Relaxed structures from a DFT study of these cases:
- isopropoxodimethylaluminium adsorbed on a full inhibitor layer of (dimethylamino)trimethylsilane (bound by SiMe3(NMe2) → SiC5H14N* + ½ H2; 2.0 per nm²) on bare W(110)
- the reaction AlMe2(OiPr) → AlMe(OiPr)* + Me* (AlMe2(OiPr) = isopropoxodimethylaluminium) at a full inhibitor layer of (dimethylamino)trimethylsilane (bound by SiMe3(NMe2) → SiC5H14N* + ½ H2; 2.0 per nm²) on bare W(110)
- the reaction AlMe2(OiPr) → AlC4H10O* + CH3* (AlMe2(OiPr) = isopropoxodimethylaluminium) at a full inhibitor layer of (dimethylamino)trimethylsilane (bound by SiMe3(NMe2) → SiC5H14N* + ½ H2; 2.0 per nm²) on bare W(110)
- the reaction [C5H14NSi]* + AlMe2(OiPr) → Me* + [C5H14NSi]AlMe(OiPr)* (AlMe2(OiPr) = isopropoxodimethylaluminium) at a full inhibitor layer of (dimethylamino)trimethylsilane (bound by SiMe3(NMe2) → SiC5H14N* + ½ H2; 2.0 per nm²) on bare W(110)
- isopropoxodimethylaluminium adsorbed on a full inhibitor layer of (dimethylamino)trimethylsilane (bound by SiMe3(NMe2) → SiC5H14N* + ½ H2; 2.0 per nm²), less one molecule per cell, on bare W(110)
- the reaction AlMe2(OiPr) → AlC4H10O* + CH3* (AlMe2(OiPr) = isopropoxodimethylaluminium) at a full inhibitor layer of (dimethylamino)trimethylsilane (bound by SiMe3(NMe2) → SiC5H14N* + ½ H2; 2.0 per nm²), less one molecule per cell, on bare W(110)

They can include metastable forms and reference structures, such as a clean host or a free molecule. Learned potentials proposed many of the starting structures, and made any amorphous part.

A slab (AlC20H55N3OSi3W84), relaxed in r2SCAN+rVV10 with the first 42 atoms held:
167
Lattice="12.9382 0 0 -5.9863 11.47 0 0 0 30" pbc="T T F"
W 3.862 0.273 6
W 11.586 0.819 6
W 6.373 1.365 6
W 1.159 1.912 6
W 8.883 2.458 6
W 3.669 3.004 6
W -1.545 3.55 6
W 6.179 4.096 6
W 0.965 4.643 6
W 8.69 5.189 6
W 3.476 5.735 6
W -1.738 6.281 6
W 5.986 6.827 6
W 0.772 7.374 6
W 8.497 7.92 6
W 3.283 8.466 6
W -1.931 9.012 6
W 5.793 9.558 6
W 0.579 10.104 6
W -4.635 10.651 6
W 3.09 11.197 6
W 0 0 8.235
W 7.724 0.546 8.235
W 2.51 1.092 8.235
W 10.235 1.639 8.235
W 5.021 2.185 8.235
W -0.193 2.731 8.235
W 7.531 3.277 8.235
W 2.317 3.823 8.235
W 10.042 4.37 8.235
W 4.828 4.916 8.235
W -0.386 5.462 8.235
W 7.338 6.008 8.235
W 2.124 6.554 8.235
W -3.09 7.101 8.235
W 4.635 7.647 8.235
W -0.579 8.193 8.235
W 7.145 8.739 8.235
W 1.931 9.285 8.235
W -3.283 9.832 8.235
W 4.441 10.378 8.235
W -0.772 10.924 8.235
W 3.867 0.275 10.458
W 11.594 0.828 10.476
W 6.369 1.372 10.467
W 1.164 1.916 10.476
W 8.883 2.463 10.491
W 3.669 2.987 10.476
W -1.544 3.557 10.456
W 6.177 4.109 10.476
W 0.969 4.635 10.484
W 8.68 5.186 10.481
W 3.465 5.717 10.474
W -1.755 6.274 10.475
W 5.978 6.826 10.461
W 0.769 7.369 10.488
W 8.485 7.91 10.469
W 3.282 8.462 10.465
W -1.932 9.022 10.468
W 5.798 9.559 10.45
W 0.592 10.106 10.48
W -4.628 10.667 10.475
W 3.085 11.2 10.478
W 0.023 0.018 12.624
W 10.312 1.678 12.615
W 5.1 2.156 12.617
W 4.795 4.893 12.615
W -0.449 5.499 12.639
W -3.125 7.103 12.631
W 4.599 7.682 12.565
W 7.116 8.777 12.603
W -3.287 9.806 12.602
W -0.688 10.911 12.622
W 7.822 0.574 12.728
W 2.567 1.049 12.71
W -0.161 2.721 12.705
W 7.56 3.265 12.66
W 2.301 3.826 12.658
W 9.999 4.405 12.732
W 7.271 6.065 12.699
W 2.142 6.538 12.734
W -0.597 8.194 12.689
W 1.893 9.269 12.661
W 4.391 10.369 12.651
C 9.425 0.423 14.408
C 0.135 9.512 14.408
H 10.216 1.254 14.565
C 0.879 3.237 14.629
C 8.875 3.911 14.642
H -0.247 10.582 14.584
H 4.1 10.95 14.555
H 7.897 3.323 14.705
H 1.913 3.716 14.713
H 3.358 6.913 14.75
H 1.202 9.604 14.758
H 4.9 5.485 14.88
Al 0.484 6.619 14.851
H 6.796 11.056 14.861
H -3.207 7.494 15.042
N 2.692 0.984 15.093
H 4.747 1.45 15.1
N 6.942 6.043 15.056
H 9.534 3.218 15.173
H 0.273 3.979 15.177
H 5.686 7.729 15.221
H 7.421 8.109 15.202
H -0.371 8.963 15.222
H -3.89 10.414 15.171
H 6.007 4.145 15.299
C 2.431 6.85 15.335
H -2.148 10.701 15.347
H 3.689 2.835 15.432
C 5.802 5.201 15.465
Si 1.129 1.699 15.644
C 3.83 1.771 15.617
C 6.67 7.402 15.57
C -3.137 11.076 15.613
C -0.118 0.315 15.697
Si 8.493 5.378 15.716
H 11.821 0.728 15.802
H 6.832 1.86 15.877
C -3.294 6.813 15.906
H 2.369 7.804 15.872
H 4.748 9.718 15.898
H 2.571 6.025 16.046
H -2.281 6.483 16.142
H 6.334 0.216 16.245
Si 8.809 0.426 16.221
O -0.266 6.62 16.397
C 7.056 0.993 16.502
H 5.544 5.368 16.52
H 7.036 11.171 16.583
H 3.967 1.596 16.693
H -3.648 7.43 16.74
H 6.673 7.418 16.671
H -3.237 11.051 16.708
H 10.38 2.369 16.79
N 2.935 10.261 16.838
C 4.239 9.617 16.859
H 4.117 8.544 17.049
C 9.923 1.518 17.298
H 6.906 1.269 17.549
C 1.322 2.18 17.455
H 7.527 3.896 17.512
C 8.163 4.784 17.474
H 1.984 3.037 17.599
H -0.533 8.924 17.62
H 4.899 10.019 17.647
H 10.734 0.926 17.73
C 0.094 6.858 17.735
H 0.339 2.454 17.85
H 1.171 7.081 17.799
H 9.118 4.52 17.937
H 1.694 1.355 18.07
H 9.336 1.917 18.13
H 7.708 5.559 18.098
C 2.255 10.018 18.103
H 1.247 10.43 18.093
H 0.392 4.768 18.171
H -1.751 7.826 18.285
C -0.684 8.055 18.265
H 2.173 8.94 18.278
H -1.245 5.355 18.494
C -0.183 5.609 18.557
H 2.795 10.448 18.964
H -0.364 8.317 19.276
H 0.077 5.758 19.608

A slab (C15H42N3Si3W84), relaxed in r2SCAN+rVV10 with the first 42 atoms held:
147
Lattice="12.9382 0 0 -5.9863 11.47 0 0 0 25" pbc="T T F"
W 3.862 0.273 6
W 11.586 0.819 6
W 6.373 1.365 6
W 1.159 1.912 6
W 8.883 2.458 6
W 3.669 3.004 6
W -1.545 3.55 6
W 6.179 4.096 6
W 0.965 4.643 6
W 8.69 5.189 6
W 3.476 5.735 6
W -1.738 6.281 6
W 5.986 6.827 6
W 0.772 7.374 6
W 8.497 7.92 6
W 3.283 8.466 6
W -1.931 9.012 6
W 5.793 9.558 6
W 0.579 10.104 6
W -4.635 10.651 6
W 3.09 11.197 6
W 0 0 8.235
W 7.724 0.546 8.235
W 2.51 1.092 8.235
W 10.235 1.639 8.235
W 5.021 2.185 8.235
W -0.193 2.731 8.235
W 7.531 3.277 8.235
W 2.317 3.823 8.235
W 10.042 4.37 8.235
W 4.828 4.916 8.235
W -0.386 5.462 8.235
W 7.338 6.008 8.235
W 2.124 6.554 8.235
W -3.09 7.101 8.235
W 4.635 7.647 8.235
W -0.579 8.193 8.235
W 7.145 8.739 8.235
W 1.931 9.285 8.235
W -3.283 9.832 8.235
W 4.441 10.378 8.235
W -0.772 10.924 8.235
W 5.802 9.549 10.45
W 3.864 0.269 10.475
W 11.587 0.823 10.477
W 6.368 1.378 10.458
W 1.17 1.919 10.481
W 8.886 2.461 10.485
W 3.679 2.996 10.457
W -1.531 3.557 10.478
W 6.186 4.116 10.474
W 0.959 4.639 10.473
W 8.687 5.182 10.487
W 3.473 5.726 10.467
W -1.751 6.272 10.466
W 5.983 6.831 10.469
W 0.771 7.381 10.486
W 8.488 7.906 10.477
W 3.28 8.471 10.479
W -1.931 9.015 10.466
W 0.581 10.112 10.489
W -4.631 10.657 10.467
W 3.073 11.184 10.475
W 0.033 0.014 12.617
W 10.267 1.645 12.619
W 5.046 2.18 12.599
W 2.307 3.839 12.646
W 4.788 4.923 12.613
W 2.147 6.595 12.614
W -3.099 7.078 12.617
W 4.601 7.674 12.61
W -0.587 8.18 12.621
W 7.133 8.769 12.61
W -3.275 9.815 12.611
W 4.438 10.363 12.63
W -0.751 10.919 12.628
W 7.753 0.515 12.658
W 2.526 1.075 12.661
W -0.183 2.709 12.703
W 7.546 3.26 12.654
W 9.99 4.373 12.729
W -0.388 5.443 12.663
W 7.301 6.063 12.739
W 1.884 9.239 12.821
C 9.356 0.292 14.309
C 0.597 3.967 14.384
H 1.713 4.279 14.523
H 4.124 10.898 14.539
C 8.919 3.789 14.636
H 0.108 4.99 14.617
H 7.856 3.361 14.694
H 9.908 1.131 14.8
H 2.858 1.029 14.945
N 7.184 6.092 15.135
H -2.831 7.339 15.117
H 9.467 3.017 15.188
H 5.091 5.787 15.165
N 1.893 9.355 15.206
H 6.148 7.92 15.329
H 7.91 8.087 15.292
H 5.695 0.346 15.371
H 6.043 4.31 15.39
H -0.23 9.448 15.369
H 2.792 7.467 15.477
H 0.468 7.833 15.528
H 3.931 8.814 15.482
C 5.992 5.369 15.641
Si 2.146 11.118 15.606
H 12.075 1.118 15.721
H 3.864 3.132 15.722
Si 8.702 5.286 15.717
C 7.088 7.473 15.666
H 1.374 0.438 15.753
C 2.942 8.498 15.815
C 0.607 8.887 15.786
C 2.29 1.002 15.917
H -1.91 6.075 15.896
C -2.886 6.565 15.897
C 6.533 0.518 16.048
H 6.721 1.596 16.038
Si 0.545 3.141 16.111
H 11.13 2.477 16.33
C -0.854 1.952 16.426
N 2.037 2.319 16.425
H 2.947 0.431 16.59
C 3.272 3.051 16.648
H 5.896 5.486 16.729
H 7.103 7.474 16.766
H -3.014 7.088 16.853
H 2.888 8.534 16.91
H 0.615 8.989 16.881
H 3.067 4.06 17.01
H 6.247 0.231 17.066
H 1.09 5.38 17.101
H 4.129 10.819 17.14
C 3.114 11.212 17.22
C 0.416 4.554 17.34
H -0.599 4.959 17.343
H -0.782 1.563 17.446
H 3.886 2.537 17.399
H 9.18 0.797 17.502
H 7.703 3.847 17.528
C 8.419 4.67 17.476
H 9.373 4.297 17.864
H 2.606 10.698 18.041
H 8.086 5.457 18.159
H 0.64 4.212 18.353

A slab (AlC20H55N3OSi3W84), relaxed in r2SCAN+rVV10 with the first 42 atoms held:
167
Lattice="12.9382 0 0 -5.9863 11.47 0 0 0 30" pbc="T T F"
W 3.862 0.273 6
W 11.586 0.819 6
W 6.373 1.365 6
W 1.159 1.912 6
W 8.883 2.458 6
W 3.669 3.004 6
W -1.545 3.55 6
W 6.179 4.096 6
W 0.965 4.643 6
W 8.69 5.189 6
W 3.476 5.735 6
W -1.738 6.281 6
W 5.986 6.827 6
W 0.772 7.374 6
W 8.497 7.92 6
W 3.283 8.466 6
W -1.931 9.012 6
W 5.793 9.558 6
W 0.579 10.104 6
W -4.635 10.651 6
W 3.09 11.197 6
W 0 0 8.235
W 7.724 0.546 8.235
W 2.51 1.092 8.235
W 10.235 1.639 8.235
W 5.021 2.185 8.235
W -0.193 2.731 8.235
W 7.531 3.277 8.235
W 2.317 3.823 8.235
W 10.042 4.37 8.235
W 4.828 4.916 8.235
W -0.386 5.462 8.235
W 7.338 6.008 8.235
W 2.124 6.554 8.235
W -3.09 7.101 8.235
W 4.635 7.647 8.235
W -0.579 8.193 8.235
W 7.145 8.739 8.235
W 1.931 9.285 8.235
W -3.283 9.832 8.235
W 4.441 10.378 8.235
W -0.772 10.924 8.235
W 6.367 1.377 10.446
W 3.687 2.993 10.434
W -1.763 6.271 10.446
W 5.799 9.557 10.45
W 3.853 0.244 10.482
W 11.589 0.838 10.504
W 1.174 1.921 10.487
W 8.889 2.463 10.491
W -1.542 3.566 10.48
W 6.187 4.121 10.472
W 0.95 4.625 10.473
W 8.679 5.188 10.485
W 3.47 5.727 10.474
W 5.98 6.834 10.469
W 0.773 7.372 10.49
W 8.494 7.934 10.485
W 3.274 8.465 10.49
W -1.933 9.012 10.456
W 0.584 10.11 10.487
W -4.644 10.662 10.462
W 3.076 11.188 10.47
W 0.028 0.01 12.644
W 2.519 1.088 12.609
W 10.263 1.645 12.64
W 5.056 2.177 12.57
W 7.539 3.258 12.643
W 2.341 3.811 12.634
W 4.801 4.922 12.614
W -0.43 5.45 12.646
W -3.086 7.069 12.585
W 4.582 7.659 12.613
W -0.592 8.178 12.592
W 7.127 8.782 12.592
W 4.43 10.365 12.624
W -0.731 10.908 12.608
W 7.759 0.51 12.651
W 9.979 4.377 12.741
W 7.307 6.072 12.742
W 2.124 6.563 12.65
W 1.871 9.213 12.814
W -3.264 9.802 12.827
W -0.14 2.697 12.851
C 0.743 4.416 14.129
C 9.316 0.27 14.307
H 1.912 4.51 14.375
H 4.017 10.823 14.532
C 8.832 3.733 14.622
H 7.752 3.335 14.651
H 9.889 1.085 14.818
C -3.02 9.719 15.019
H 3.13 2.334 15.122
H 9.338 2.921 15.149
H 0.408 4.67 15.14
H 5.058 5.938 15.107
H 5.557 0.281 15.246
N 7.165 6.074 15.157
N 1.861 9.329 15.197
H 2.499 0.687 15.345
Si -0.075 2.003 15.304
H 5.879 4.383 15.345
H 6.262 7.977 15.295
H 8.034 7.997 15.343
H -0.263 9.336 15.308
H 5.811 11.315 15.278
H -2.314 6.589 15.366
H -2.66 8.748 15.363
H -2.279 10.447 15.368
H 2.835 7.488 15.51
H 0.494 7.751 15.51
H 3.916 8.878 15.523
Si 2.021 11.111 15.539
C 5.903 5.442 15.61
H -3.945 9.93 15.562
C 7.15 7.459 15.68
Si 8.591 5.142 15.807
C 2.933 8.528 15.84
C 0.584 8.815 15.753
H -5.581 10.85 15.839
C 2.718 1.63 15.855
H -1.607 3.851 15.872
C 12.567 0.137 16.007
C 6.368 0.457 15.956
H 6.53 1.539 15.968
C -2.913 6.265 16.222
C -1.315 2.939 16.393
H 2.333 4.128 16.375
N 1.486 2.181 16.459
H 10.723 2.328 16.509
H 3.477 1.433 16.62
H 5.773 5.55 16.695
H -3.255 7.143 16.776
H 7.112 7.466 16.78
H 0.556 8.935 16.846
H -2.252 5.704 16.891
H 2.852 8.575 16.933
H 6.058 0.142 16.96
H 6.046 11.383 16.955
C 1.819 3.478 17.086
H 3.91 10.872 17.214
C 2.895 11.272 17.211
H -0.969 3.173 17.4
H 7.302 3.679 17.413
H 8.939 0.867 17.461
H 0.921 3.97 17.452
C 8.101 4.421 17.48
H -3.205 10.614 17.591
Al 0.822 0.869 17.7
H 2.489 3.313 17.936
H 8.981 3.922 17.898
H 2.337 10.785 18.017
H 7.794 5.186 18.199
C -3.974 10.925 18.297
H -4.558 10.033 18.551
O -0.11 1.622 18.901
H 10.782 1.611 18.915
H -3.481 11.24 19.223
H 5.578 10.755 19.323
C 11.625 1.435 19.604
C 11.52 0.014 20.137
H -1.316 3.47 20.312
C 11.546 2.462 20.721
H 4.592 11.331 20.669
H 6.36 11.28 20.822
H 10.604 2.378 21.266
H -0.568 2.312 21.422

A slab (AlC20H55N3OSi3W84), relaxed in r2SCAN+rVV10 with the first 42 atoms held:
167
Lattice="12.9382 0 0 -5.9863 11.47 0 0 0 30" pbc="T T F"
W 3.862 0.273 6
W 11.586 0.819 6
W 6.373 1.365 6
W 1.159 1.912 6
W 8.883 2.458 6
W 3.669 3.004 6
W -1.545 3.55 6
W 6.179 4.096 6
W 0.965 4.643 6
W 8.69 5.189 6
W 3.476 5.735 6
W -1.738 6.281 6
W 5.986 6.827 6
W 0.772 7.374 6
W 8.497 7.92 6
W 3.283 8.466 6
W -1.931 9.012 6
W 5.793 9.558 6
W 0.579 10.104 6
W -4.635 10.651 6
W 3.09 11.197 6
W 0 0 8.235
W 7.724 0.546 8.235
W 2.51 1.092 8.235
W 10.235 1.639 8.235
W 5.021 2.185 8.235
W -0.193 2.731 8.235
W 7.531 3.277 8.235
W 2.317 3.823 8.235
W 10.042 4.37 8.235
W 4.828 4.916 8.235
W -0.386 5.462 8.235
W 7.338 6.008 8.235
W 2.124 6.554 8.235
W -3.09 7.101 8.235
W 4.635 7.647 8.235
W -0.579 8.193 8.235
W 7.145 8.739 8.235
W 1.931 9.285 8.235
W -3.283 9.832 8.235
W 4.441 10.378 8.235
W -0.772 10.924 8.235
W 3.676 3.001 10.45
W 5.803 9.555 10.449
W 3.863 0.269 10.474
W 11.596 0.828 10.503
W 6.37 1.373 10.459
W 1.171 1.921 10.486
W 8.892 2.458 10.488
W -1.538 3.566 10.47
W 6.189 4.119 10.47
W 0.955 4.632 10.476
W 8.684 5.18 10.485
W 3.47 5.732 10.469
W -1.754 6.271 10.455
W 5.98 6.829 10.465
W 0.769 7.382 10.493
W 8.486 7.904 10.466
W 3.277 8.47 10.479
W -1.926 9.019 10.467
W 0.586 10.112 10.49
W -4.632 10.662 10.475
W 3.073 11.186 10.473
W 10.26 1.649 12.628
W 5.064 2.22 12.592
W 4.799 4.934 12.61
W 2.153 6.603 12.614
W -3.086 7.071 12.596
W 4.6 7.674 12.611
W -0.581 8.167 12.613
W 7.13 8.768 12.596
W -3.291 9.773 12.62
W 4.418 10.359 12.614
W 7.74 0.514 12.67
W 2.563 1.084 12.657
W 7.542 3.266 12.651
W 2.331 3.818 12.654
W 9.99 4.369 12.74
W -0.404 5.419 12.655
W 7.307 6.072 12.744
W -0.763 10.958 12.655
W -5.969 11.464 12.668
W -0.164 2.683 12.763
W 1.869 9.242 12.822
C 9.385 0.255 14.304
C 0.618 4.172 14.334
C -2.536 10.985 14.33
H 4.18 10.865 14.501
C 8.865 3.789 14.623
H 1.719 4.382 14.584
H 9.973 1.105 14.744
H 7.782 3.408 14.671
H 0.086 5.089 14.731
H -1.498 11.047 14.744
H 2.924 0.401 14.752
H -3.011 10.126 14.863
H 5.081 5.88 15.132
N 7.182 6.115 15.131
H 9.365 2.989 15.173
H -2.74 7.226 15.172
N 1.909 9.364 15.232
H 3.169 2.071 15.298
Si 0.16 2.567 15.281
H 6.212 7.987 15.299
H 7.978 8.079 15.306
H -5.258 10.725 15.29
H 5.977 4.369 15.38
H 2.671 7.407 15.433
H 6.073 0.808 15.468
H 0.37 7.945 15.515
H 3.908 8.667 15.45
H -0.19 9.621 15.466
C 5.96 5.432 15.623
Si 8.666 5.263 15.742
C 7.125 7.499 15.658
Si 2.306 11.088 15.701
C 2.904 8.413 15.795
C 0.604 8.969 15.824
H 3.118 3.693 15.934
H 6.205 11.428 15.949
C -2.893 6.503 15.983
H 10.782 2.167 16.06
H -1.942 5.975 16.097
C 6.823 0.635 16.237
C 2.925 2.645 16.187
C 7.176 11.002 16.227
H 7.224 1.613 16.525
C -1.297 2.685 16.475
N 1.515 2.459 16.605
H -1.58 3.731 16.625
H 5.851 5.558 16.708
H 6.946 10.058 16.741
H 7.111 7.502 16.758
H -3.081 7.069 16.903
H 2.876 8.419 16.891
H 0.645 9.01 16.922
H 3.593 2.355 17.001
H 6.359 0.197 17.126
H 1.359 4.517 17.14
H 4.337 10.535 17.092
C 3.377 11.031 17.242
H -2.258 11.246 17.151
H -1.083 2.232 17.446
Al 1.273 0.634 17.501
H 7.54 3.857 17.503
C 8.311 4.63 17.48
H 9.576 0.587 17.557
C 1.297 3.535 17.622
H 9.227 4.186 17.883
C -2.93 11.411 17.999
H 0.349 3.42 18.131
H 2.863 10.541 18.075
H 8.013 5.427 18.166
H 2.086 3.464 18.373
H -3.044 10.44 18.497
H 3.585 0.586 18.709
O 0.297 1.101 18.866
H 5.643 10.486 19.319
H 7.319 9.911 19.363
C 6.568 10.494 19.903
C 0.085 0.463 20.098
H 11.054 1.287 20.353
H 1.03 0.439 20.668
C 12.006 1.267 20.892
H 6.382 10.003 20.861
H -0.588 2.295 21.015
H 11.836 0.836 21.881

A slab (AlC15H41N2OSi2W84), relaxed in r2SCAN+rVV10 with the first 42 atoms held:
146
Lattice="12.9382 0 0 -5.9863 11.47 0 0 0 25" pbc="T T F"
W 3.862 0.273 6
W 11.586 0.819 6
W 6.373 1.365 6
W 1.159 1.912 6
W 8.883 2.458 6
W 3.669 3.004 6
W -1.545 3.55 6
W 6.179 4.096 6
W 0.965 4.643 6
W 8.69 5.189 6
W 3.476 5.735 6
W -1.738 6.281 6
W 5.986 6.827 6
W 0.772 7.374 6
W 8.497 7.92 6
W 3.283 8.466 6
W -1.931 9.012 6
W 5.793 9.558 6
W 0.579 10.104 6
W -4.635 10.651 6
W 3.09 11.197 6
W 0 0 8.235
W 7.724 0.546 8.235
W 2.51 1.092 8.235
W 10.235 1.639 8.235
W 5.021 2.185 8.235
W -0.193 2.731 8.235
W 7.531 3.277 8.235
W 2.317 3.823 8.235
W 10.042 4.37 8.235
W 4.828 4.916 8.235
W -0.386 5.462 8.235
W 7.338 6.008 8.235
W 2.124 6.554 8.235
W -3.09 7.101 8.235
W 4.635 7.647 8.235
W -0.579 8.193 8.235
W 7.145 8.739 8.235
W 1.931 9.285 8.235
W -3.283 9.832 8.235
W 4.441 10.378 8.235
W -0.772 10.924 8.235
W 5.802 9.551 10.442
W 3.868 0.266 10.471
W 11.587 0.835 10.473
W 6.371 1.379 10.455
W 1.158 1.903 10.483
W 8.886 2.466 10.485
W 3.661 2.99 10.477
W -1.541 3.551 10.468
W 6.184 4.117 10.471
W 0.952 4.624 10.479
W 8.684 5.184 10.488
W 3.471 5.731 10.458
W -1.746 6.266 10.474
W 5.978 6.831 10.47
W 0.779 7.384 10.48
W 8.489 7.907 10.473
W 3.279 8.469 10.48
W -1.93 9.014 10.463
W 0.584 10.108 10.488
W -4.621 10.663 10.469
W 3.076 11.185 10.469
W 0.038 0.008 12.619
W 10.265 1.642 12.605
W 5.081 2.183 12.583
W 2.332 3.839 12.593
W 4.806 4.918 12.614
W -0.417 5.469 12.606
W 2.113 6.546 12.623
W -3.109 7.092 12.618
W 4.588 7.662 12.599
W -0.598 8.192 12.622
W 7.134 8.77 12.598
W -3.276 9.821 12.618
W 4.439 10.362 12.61
W -0.748 10.911 12.617
W 7.76 0.511 12.653
W 7.555 3.267 12.665
W 9.978 4.386 12.733
W 7.296 6.059 12.74
W 2.544 1.072 12.772
W -0.209 2.737 12.792
W 1.882 9.223 12.816
C 9.384 0.28 14.315
H 4.154 10.891 14.534
H 3.75 1.354 14.633
H 7.85 3.353 14.704
C 8.9 3.811 14.651
H 9.939 1.122 14.802
O 0.112 2.823 14.9
Al 0.85 1.145 14.982
H 5.037 5.814 15.094
N 7.134 6.098 15.131
H 9.467 3.042 15.187
H -2.822 7.272 15.222
N 1.915 9.334 15.19
C 2.85 1.332 15.287
H -0.669 4.655 15.26
H 6.118 7.943 15.291
H 7.883 8.082 15.3
H 5.692 0.234 15.352
H 5.967 4.328 15.369
H 2.844 7.457 15.446
H -0.21 9.394 15.361
H 1.82 4.75 15.519
H 0.516 7.792 15.536
H 3.962 8.824 15.465
C 5.919 5.392 15.604
Si 2.158 11.099 15.597
C 7.042 7.482 15.654
H 2.915 2.271 15.844
C -0.133 3.881 15.834
Si 8.625 5.275 15.765
C 2.978 8.486 15.792
C 0.638 8.852 15.781
H 6.669 1.56 15.934
H 3.045 0.485 15.953
C 6.527 0.478 16.009
C -2.981 6.557 16.038
H -2.022 6.061 16.203
H 7.3 10.504 16.343
C 1.17 4.461 16.351
C 0.077 0.087 16.46
H 11.924 0.147 16.468
H 11.008 2.932 16.571
H 5.783 5.524 16.685
H 7.027 7.489 16.754
H -3.223 7.131 16.939
H 2.922 8.513 16.887
H 0.648 8.968 16.874
H 6.255 0.237 17.043
C -1.015 3.38 16.961
H 1.693 3.74 16.985
H 0.965 5.353 16.95
H 4.078 10.75 17.208
C 3.078 11.185 17.237
H 0.436 0.413 17.444
H 9.172 0.77 17.509
H 7.507 3.813 17.482
C 8.236 4.627 17.491
H -0.492 2.625 17.551
H -1.284 4.205 17.625
H 9.156 4.234 17.933
H 2.517 10.703 18.042
H 7.866 5.407 18.163

A slab (AlC15H41N2OSi2W84), relaxed in r2SCAN+rVV10 with the first 42 atoms held:
146
Lattice="12.9382 0 0 -5.9863 11.47 0 0 0 25" pbc="T T F"
W 3.862 0.273 6
W 11.586 0.819 6
W 6.373 1.365 6
W 1.159 1.912 6
W 8.883 2.458 6
W 3.669 3.004 6
W -1.545 3.55 6
W 6.179 4.096 6
W 0.965 4.643 6
W 8.69 5.189 6
W 3.476 5.735 6
W -1.738 6.281 6
W 5.986 6.827 6
W 0.772 7.374 6
W 8.497 7.92 6
W 3.283 8.466 6
W -1.931 9.012 6
W 5.793 9.558 6
W 0.579 10.104 6
W -4.635 10.651 6
W 3.09 11.197 6
W 0 0 8.235
W 7.724 0.546 8.235
W 2.51 1.092 8.235
W 10.235 1.639 8.235
W 5.021 2.185 8.235
W -0.193 2.731 8.235
W 7.531 3.277 8.235
W 2.317 3.823 8.235
W 10.042 4.37 8.235
W 4.828 4.916 8.235
W -0.386 5.462 8.235
W 7.338 6.008 8.235
W 2.124 6.554 8.235
W -3.09 7.101 8.235
W 4.635 7.647 8.235
W -0.579 8.193 8.235
W 7.145 8.739 8.235
W 1.931 9.285 8.235
W -3.283 9.832 8.235
W 4.441 10.378 8.235
W -0.772 10.924 8.235
W 5.802 9.551 10.442
W 3.868 0.266 10.471
W 11.587 0.835 10.473
W 6.371 1.379 10.454
W 1.158 1.903 10.484
W 8.886 2.466 10.485
W 3.66 2.989 10.478
W -1.541 3.551 10.469
W 6.184 4.117 10.471
W 0.952 4.624 10.479
W 8.685 5.185 10.488
W 3.472 5.731 10.457
W -1.745 6.266 10.473
W 5.978 6.832 10.47
W 0.779 7.384 10.48
W 8.488 7.906 10.472
W 3.278 8.469 10.48
W -1.93 9.014 10.463
W 0.583 10.108 10.489
W -4.621 10.662 10.469
W 3.076 11.186 10.469
W 0.037 0.01 12.619
W 10.266 1.642 12.605
W 5.084 2.181 12.582
W 2.335 3.841 12.594
W 4.808 4.916 12.614
W -0.416 5.469 12.606
W 2.115 6.544 12.623
W -3.108 7.092 12.618
W 4.589 7.661 12.599
W -0.598 8.19 12.622
W 7.133 8.77 12.598
W -3.277 9.821 12.616
W 4.439 10.361 12.611
W -0.746 10.909 12.618
W 7.76 0.508 12.653
W 7.557 3.267 12.665
W 9.979 4.387 12.733
W 7.295 6.06 12.741
W 2.543 1.073 12.775
W -0.208 2.734 12.791
W 1.883 9.222 12.816
C 9.38 0.279 14.315
H 4.154 10.894 14.535
H 3.755 1.383 14.646
H 7.854 3.349 14.708
C 8.901 3.814 14.652
H 9.932 1.124 14.802
O 0.123 2.824 14.901
Al 0.843 1.142 14.981
H 5.041 5.829 15.097
N 7.139 6.105 15.131
H 9.475 3.049 15.186
H -2.825 7.278 15.219
N 1.917 9.328 15.189
C 2.847 1.314 15.282
H -0.67 4.651 15.262
H 6.127 7.953 15.294
H 7.892 8.088 15.299
H 5.69 0.211 15.351
H 5.965 4.339 15.371
H 2.85 7.452 15.442
H -0.208 9.379 15.361
H 1.817 4.75 15.528
H 0.525 7.781 15.535
H 3.965 8.821 15.462
C 5.922 5.404 15.606
Si 2.158 11.092 15.598
C 7.051 7.49 15.655
C -0.133 3.877 15.837
Si 8.628 5.28 15.765
C 2.982 8.481 15.789
C 0.642 8.841 15.78
H 3.047 0.45 15.924
H 6.654 1.547 15.932
H 2.876 2.235 15.873
C 6.522 0.464 16.008
C -2.973 6.558 16.033
H -2.011 6.062 16.182
H 7.261 10.506 16.345
C 1.166 4.46 16.36
C 0.082 0.098 16.474
H 11.933 0.2 16.516
H 11.01 2.916 16.565
H 5.788 5.535 16.687
H 7.038 7.496 16.754
H -3.204 7.126 16.94
H 2.927 8.506 16.884
H 0.651 8.957 16.874
H 6.25 0.221 17.042
C -1.018 3.371 16.96
H 1.69 3.739 16.994
H 0.959 5.351 16.959
H 4.081 10.745 17.204
C 3.08 11.176 17.236
H 0.482 0.406 17.447
H 9.171 0.762 17.512
H 7.508 3.826 17.487
C 8.238 4.638 17.494
H -0.494 2.621 17.555
H -1.297 4.196 17.62
H 9.158 4.246 17.937
H 2.522 10.691 18.042
H 7.869 5.421 18.162
